Relaxed structures: Pnma LaLuO3(100) on P42/mnm MnF2(100)

1 cell of LaLuO3(100) on 3 of MnF2(100), with [001] along [01-1]; the film is strained by +2.1% and −2.5% in the plane and +0.1% along its normal. The learned potential PET-MAD placed the film on the substrate, for up to three pairs of terminations. DFT then relaxed up to 6 Å on each side of the interface, with the rest of the substrate held and the rest of the film rigid, and the same atoms of each slab alone.

The interface (48 F, 14 La, 14 Lu, 24 Mn and 42 O atoms), relaxed in r2SCAN+rVV10:
142
Lattice="3.2897 4.8354 0 -6.5793 4.8354 0 0 0 53.76" pbc="T T F"
F 0 1.47 7.159
F -3.29 6.305 7.159
F 0 6.305 7.159
Mn -1.645 2.418 8.107
Mn 1.645 2.418 8.107
Mn -1.645 7.253 8.107
F -3.29 3.366 9.055
F 0 3.366 9.055
F -3.29 8.201 9.055
F -4.935 5.784 9.577
F -1.645 5.784 9.577
F 1.645 5.784 9.577
Mn 0 0 10.525
Mn -3.29 4.835 10.525
Mn 0 4.835 10.525
F -4.935 3.887 11.473
F -1.645 3.887 11.473
F 1.645 3.887 11.473
F 0 1.47 11.994
F -3.29 6.305 11.994
F 0 6.305 11.994
Mn -1.645 2.418 12.943
Mn 1.645 2.418 12.943
Mn -1.645 7.253 12.943
F -3.29 3.366 13.89
F 0 3.366 13.89
F -3.29 8.201 13.89
F -4.935 5.784 14.412
F -1.645 5.784 14.412
F 1.645 5.784 14.412
Mn 0 0 15.36
Mn -3.29 4.835 15.36
Mn 0 4.835 15.36
F -4.935 3.887 16.308
F -1.645 3.887 16.308
F 1.645 3.887 16.308
F 0 1.47 16.83
F -3.29 6.305 16.83
F 0 6.305 16.83
Mn -1.645 2.418 17.778
Mn 1.645 2.418 17.778
Mn -1.645 7.253 17.778
F -3.29 3.366 18.726
F 0 3.366 18.726
F -3.29 8.201 18.726
F -4.935 5.784 19.247
F -1.645 5.784 19.247
F 1.645 5.784 19.247
Mn 0 0 20.196
Mn -3.29 4.835 20.196
Mn 0 4.835 20.196
F -4.946 3.848 21.1
F -1.638 3.864 21.131
F 1.646 3.928 21.173
F 0.048 1.489 21.686
F -3.354 6.295 21.696
F -0.01 6.269 21.673
Mn -1.623 2.372 22.594
Mn -1.685 7.229 22.582
Mn 1.627 2.531 22.685
F -3.288 3.369 23.388
F -3.269 8.3 23.545
F -0.063 3.397 23.677
F -1.695 5.773 24.071
F 1.627 5.758 24.099
F -4.897 5.907 24.149
Mn -3.328 4.78 24.82
Mn 0 0.066 25.096
Mn -0.022 4.908 25.148
F -4.824 3.718 25.726
F 1.687 3.688 26.092
F -1.988 3.853 26.06
O -0.201 5.912 26.814
O 0.259 0.858 26.89
Lu 1.427 2.406 27.846
Lu -1.662 4.886 27.962
O -3.106 6.508 27.974
La -1.974 8.583 28.103
La -1.718 1.33 28.214
O -0.396 3.252 28.476
O -3.163 3.67 29.067
O 2.171 3.949 29.324
O -5.394 5.784 29.427
O -0.857 5.649 29.796
La -3.382 6.026 30.648
O -1.383 1.817 30.708
Lu -0.101 7.322 30.947
Lu -0.091 0.138 30.975
La -0.089 3.74 30.99
O -2.139 8.023 31.076
O -2.764 4.228 32.06
O -5.227 6.006 32.181
O 2.127 4.25 32.702
O -0.34 6.062 32.681
O -0.508 3.118 33.583
La -5.007 3.757 33.584
Lu 1.546 2.48 33.874
Lu -1.745 4.899 33.874
La 1.517 6.039 34.161
O -2.981 6.678 34.163
O -5.612 5.545 35.045
O -3.148 3.735 35.064
O 1.785 3.737 35.664
O -0.681 5.547 35.685
O -1.335 1.84 36.564
La -3.417 6.038 36.569
Lu 3.191 4.896 36.854
Lu -0.098 7.317 36.854
La -0.071 3.759 37.143
O -2.153 7.952 37.146
O -2.81 4.25 38.029
O -5.273 6.06 38.048
O -0.34 6.062 38.645
O 2.127 4.25 38.666
O -0.508 3.118 39.546
La -5.007 3.757 39.548
Lu 1.546 2.48 39.838
Lu -1.745 4.899 39.838
La 1.517 6.039 40.125
O -2.981 6.678 40.127
O -3.148 3.735 41.028
O -5.612 5.545 41.009
O 1.785 3.737 41.628
O -0.681 5.547 41.649
La -3.402 6.031 42.489
O -1.339 1.823 42.592
Lu -0.111 7.296 42.848
Lu 3.188 4.869 42.852
La -0.038 3.788 43.166
O -2.152 7.941 43.15
O -2.727 4.255 43.934
O -5.252 6.136 43.935
O 2.09 4.176 44.639
O -0.372 5.967 44.605
O -0.412 3.229 45.596
La -1.804 8.493 45.651
Lu 1.542 2.279 45.757
Lu -1.911 4.815 45.772
La -1.715 1.356 46.011
O -3.002 6.618 46.16
O -3.055 3.238 46.662
O -6.116 5.51 46.658

The strained slab of Pnma LaLuO3(100) alone (14 La, 14 Lu and 42 O atoms), relaxed in r2SCAN+rVV10:
70
Lattice="3.2897 4.8354 0 -6.5793 4.8354 0 0 0 33.6" pbc="T T F"
O 2.603 4.335 7.03
O -0.461 6.607 7.028
O -0.489 3.259 7.514
La -1.798 8.504 7.698
Lu 1.53 2.745 7.926
Lu -1.596 5.047 7.91
La -1.704 1.371 8.02
O -3.121 6.592 8.035
O -5.609 5.712 9.039
O -3.104 3.888 9.069
O 1.757 3.743 9.719
O -0.785 5.626 9.724
O -1.362 1.912 10.517
La -3.466 6.068 10.513
Lu -0.124 0.16 10.813
Lu -3.395 2.558 10.816
O -2.164 8.048 11.002
La -0.116 3.822 11.157
O -2.828 4.283 12.032
O -5.309 6.113 12.05
O 2.108 4.325 12.64
O -0.358 6.138 12.62
O -0.527 3.193 13.521
La -5.025 3.832 13.522
Lu 1.528 2.555 13.813
Lu -1.763 4.974 13.813
La 1.499 6.115 14.099
O -2.999 6.753 14.101
O -3.166 3.811 15.003
O -5.63 5.621 14.983
O 1.767 3.812 15.603
O -0.699 5.622 15.623
O -1.353 1.916 16.503
La -3.435 6.113 16.508
Lu -0.117 0.137 16.793
Lu -3.406 2.557 16.793
La -0.089 3.834 17.081
O -2.171 8.027 17.084
O -2.828 4.326 17.967
O -5.291 6.136 17.986
O 2.108 4.325 18.604
O -0.358 6.138 18.584
O -0.527 3.193 19.485
La -5.025 3.832 19.486
Lu 1.528 2.555 19.777
Lu -1.763 4.974 19.777
La 1.499 6.115 20.063
O -2.999 6.753 20.065
O -5.63 5.621 20.947
O -3.166 3.811 20.967
O 1.767 3.812 21.567
O -0.699 5.622 21.587
La -3.42 6.107 22.428
O -1.357 1.898 22.531
Lu -0.12 0.109 22.791
Lu -3.418 2.537 22.786
La -0.056 3.864 23.104
O -2.17 8.017 23.089
O -2.745 4.33 23.873
O -5.27 6.211 23.873
O -0.39 6.043 24.544
O 2.072 4.252 24.578
O -0.43 3.305 25.535
La -1.822 8.569 25.589
Lu 1.524 2.355 25.695
Lu -1.929 4.891 25.711
La -1.733 1.431 25.949
O -3.021 6.694 26.099
O 0.445 0.75 26.597
O -3.073 3.314 26.601
